Relaxed structures: Fm-3m Al(110) on P42/mnm ZnF2(100)

4 cells of Al(110) on 3 of ZnF2(100), with [1-10] along [01-1]; the film is strained by +2.0% and −3.6% in the plane and +1.4% along its normal. The learned potential PET-MAD placed the film on the substrate, for up to three pairs of terminations. DFT then relaxed up to 6 Å on each side of the interface, with the rest of the substrate held and the rest of the film rigid, and the same atoms of each slab alone.

The interface (Al36F48Zn24), relaxed in r2SCAN+rVV10:
108
Lattice="3.132 4.683 0 -6.264 4.683 0 0 0 44.8" pbc="T T F"
F -0.003 1.724 6.79
F -3.135 6.407 6.79
F -0.003 6.407 6.79
Zn -1.568 2.306 7.764
Zn -4.7 6.989 7.764
Zn -1.568 6.989 7.764
F -3.133 3.37 8.64
F -0.001 3.37 8.64
F -3.133 8.053 8.64
F -4.697 5.656 9.254
F -1.565 5.656 9.254
F 1.568 5.656 9.254
Zn 0.001 0.006 10.139
Zn -3.131 4.689 10.139
Zn 0.001 4.689 10.139
F -4.696 3.748 11.042
F -1.564 3.747 11.042
F 1.568 3.747 11.042
F 0 1.41 11.577
F -3.132 6.093 11.577
F 0 6.093 11.577
Zn -1.566 2.341 12.483
Zn 1.566 2.341 12.483
Zn -1.566 7.024 12.483
F -3.132 3.265 13.407
F 0 3.265 13.407
F -3.132 7.948 13.407
F -4.698 5.606 13.901
F -1.566 5.606 13.901
F 1.566 5.606 13.901
Zn 0 0 14.825
Zn -3.132 4.683 14.825
Zn 0 4.683 14.825
F -4.698 3.76 15.748
F -1.566 3.759 15.748
F 1.566 3.759 15.748
F 0 1.418 16.243
F -3.132 6.101 16.243
F 0 6.101 16.243
Zn -1.566 2.341 17.166
Zn 1.566 2.341 17.166
Zn -1.566 7.024 17.166
F -3.132 3.265 18.09
F 0 3.265 18.09
F -3.132 7.948 18.09
F -4.698 5.606 18.584
F -1.566 5.606 18.584
F 1.566 5.606 18.584
Zn 0 0 19.508
Zn -3.132 4.683 19.508
Zn 0 4.683 19.508
F -4.693 3.738 20.425
F 1.558 3.758 20.398
F -1.556 3.797 20.471
F -3.142 6.091 20.898
F 0.048 6.113 20.941
F -0.041 1.423 20.959
Zn 1.55 2.354 21.784
Zn -1.549 6.904 21.846
Zn -1.566 2.462 21.934
F -3.095 7.928 22.634
F -3.22 3.216 22.848
F 0.075 3.282 22.853
F -1.643 5.342 23.202
F -4.672 5.637 23.225
F 1.568 5.599 23.235
Zn -6.214 4.75 23.865
Zn -0.061 4.806 24.321
Zn -3.184 4.567 24.398
F -1.559 3.087 24.995
F -1.544 7.125 25.07
F -3.77 8.231 25.198
Al -2.615 7.475 26.377
Al -1.159 2.859 26.69
Al -4.138 5.169 26.69
Al 0.459 5.195 26.734
Al -0.267 0.485 27.992
Al 1.272 2.815 28.015
Al -3.467 2.85 28.111
Al -1.864 5.207 28.129
Al -1.073 2.813 29.545
Al -4.226 5.203 29.541
Al 0.509 5.168 29.544
Al -2.669 7.556 29.51
Al -0.304 0.494 30.973
Al -3.435 2.85 30.96
Al 1.268 2.859 30.956
Al -1.866 5.185 30.964
Al -1.083 2.848 32.424
Al -4.215 5.19 32.424
Al 0.483 5.19 32.424
Al -2.649 7.531 32.424
Al -0.301 0.507 33.872
Al -3.433 2.849 33.872
Al 1.265 2.849 33.872
Al -1.867 5.19 33.872
Al -1.081 2.848 35.266
Al -4.213 5.189 35.266
Al 0.486 5.189 35.266
Al -2.647 7.531 35.266
Al -0.299 0.503 36.737
Al -3.431 2.845 36.737
Al 1.267 2.845 36.737
Al -1.865 5.186 36.737
Al -1.083 2.845 38.087
Al -4.215 5.187 38.087
Al 0.484 5.187 38.087
Al -2.649 7.528 38.087

The strained slab of Fm-3m Al(110) alone (Al36), relaxed in r2SCAN+rVV10:
36
Lattice="3.132 4.683 0 -6.264 4.683 0 0 0 25.6" pbc="T T F"
Al -1.073 2.845 7.099
Al -4.205 5.186 7.1
Al 0.493 5.186 7.099
Al -2.639 7.527 7.1
Al -0.29 0.503 8.426
Al -3.422 2.844 8.427
Al 1.276 2.845 8.426
Al -1.855 5.186 8.427
Al -1.073 2.845 9.906
Al -4.205 5.187 9.906
Al 0.494 5.187 9.906
Al -2.639 7.529 9.906
Al -0.289 0.505 11.331
Al -3.421 2.847 11.331
Al 1.277 2.847 11.331
Al -1.855 5.188 11.331
Al -1.072 2.848 12.795
Al -4.204 5.189 12.795
Al 0.494 5.189 12.795
Al -2.638 7.531 12.795
Al -0.289 0.507 14.243
Al -3.421 2.848 14.243
Al 1.277 2.848 14.243
Al -1.855 5.19 14.243
Al -1.069 2.847 15.638
Al -4.201 5.189 15.638
Al 0.497 5.189 15.638
Al -2.635 7.53 15.638
Al -0.288 0.503 17.108
Al -3.42 2.845 17.108
Al 1.278 2.845 17.108
Al -1.854 5.186 17.108
Al -1.071 2.845 18.459
Al -4.203 5.187 18.459
Al 0.495 5.187 18.459
Al -2.637 7.528 18.459
